Relaxed crystal structures

N2S3O (Cc), relaxed in r2SCAN+D4:
{"group": "Cc", "cell": {"a": 7.652, "b": 9.092, "c": 7.124, "beta": 116.74}, "sites": [["N", "4a", 0, 0.1134, 0], ["N", "4a", 0.24, 0.2833, 0.9484], ["S", "4a", 0.1324, 0.4162, 0.0118], ["S", "4a", 0.1457, 0.124, 0.9018], ["S", "4a", 0.4761, 0.2459, 0.6261], ["O", "4a", 0.4743, 0.0204, 0.3188]]}

Ge2ON2 (Cmc21), relaxed in r2SCAN+D4:
{"group": "Cmc2_1", "cell": {"a": 9.293, "b": 5.745, "c": 5.108}, "sites": [["Ge", "8b", 0.1745, 0.1555, 0.295], ["N", "8b", 0.2062, 0.1291, 0.6453], ["O", "4a", 0, 0.2461, 0.211]]}

LiHfON (Pmmn), relaxed in r2SCAN+D4:
{"group": "Pmmn", "origin": 2, "cell": {"a": 3.176, "b": 4.279, "c": 6.245}, "sites": [["Hf", "2a", 0.25, 0.25, 0.6432], ["Li", "2a", 0.25, 0.25, 0.1164], ["N", "2b", 0.25, 0.75, 0.6009], ["O", "2b", 0.25, 0.75, 0.135]]}

Y2ONCl (P3m1), relaxed in r2SCAN+D4:
{"group": "P3m1", "cell": {"a": 3.817, "c": 6.933}, "sites": [["Y", "1b", "1/3", "2/3", 0.207], ["Y", "1c", "2/3", "1/3", 0.8257], ["N", "1c", "2/3", "1/3", 0.1415], ["O", "1b", "1/3", "2/3", 0.8657], ["Cl", "1a", 0, 0, 0.5254]]}

Y2ONCl (I-4m2), relaxed in r2SCAN+D4:
{"group": "I-4m2", "cell": {"a": 3.957, "c": 12.403}, "sites": [["Y", "4e", 0, 0, 0.3283], ["N", "2c", 0, 0.5, 0.25], ["O", "2d", 0, 0.5, 0.75], ["Cl", "2a", 0, 0, 0]]}

Zr4O2N3F3 (P1), relaxed in r2SCAN+D4:
{"group": "P1", "cell": {"a": 5.331, "b": 5.3, "c": 5.363, "alpha": 91.04, "beta": 101.12, "gamma": 86.87}, "sites": [["Zr", "1a", 0.28, 0.04, 0.208], ["Zr", "1a", 0.672, 0.514, 0.2677], ["Zr", "1a", 0.6549, 0.9623, 0.7913], ["Zr", "1a", 0.2894, 0.4869, 0.6897], ["N", "1a", 0.4412, 0.7575, 0.4811], ["N", "1a", 0.5002, 0.254, -0.0024], ["O", "1a", 0.5353, 0.2455, 0.5027], ["N", "1a", 0.4368, 0.7495, 0.9793], ["O", "1a", 0.0407, 0.3333, 0.3451], ["F", "1a", 0.921, 0.8266, 0.1601], ["F", "1a", 0.922, 0.6624, 0.6824], ["F", "1a", 0.0143, 0.1506, 0.8413]]}

Ti4O2N3F3 (P1), relaxed in r2SCAN+D4:
{"group": "P1", "cell": {"a": 4.918, "b": 4.928, "c": 5.029, "alpha": 90.39, "beta": 99.72, "gamma": 87.72}, "sites": [["Ti", "1a", 0.295, 0.04, 0.21], ["Ti", "1a", 0.6867, 0.4921, 0.2677], ["Ti", "1a", 0.6684, 0.9498, 0.7871], ["Ti", "1a", 0.2989, 0.4535, 0.6938], ["O", "1a", 0.4397, 0.7417, 0.4713], ["N", "1a", 0.5281, 0.2383, 0.0017], ["N", "1a", 0.544, 0.2278, 0.5044], ["N", "1a", 0.4411, 0.7305, 0.9676], ["O", "1a", 0.0488, 0.3257, 0.329], ["F", "1a", 0.9319, 0.827, 0.1562], ["F", "1a", 0.9318, 0.6704, 0.6625], ["F", "1a", 0.0399, 0.1635, 0.8312]]}

AgNO3 (R3c), relaxed in r2SCAN+D4:
{"group": "R3c", "cell": {"a": 5.139, "c": 16.074}, "sites": [["Ag", "6a", 0, 0, 0], ["N", "6a", 0, 0, 0.2207], ["O", "18b", 0.2713, 0.0685, 0.22]]}
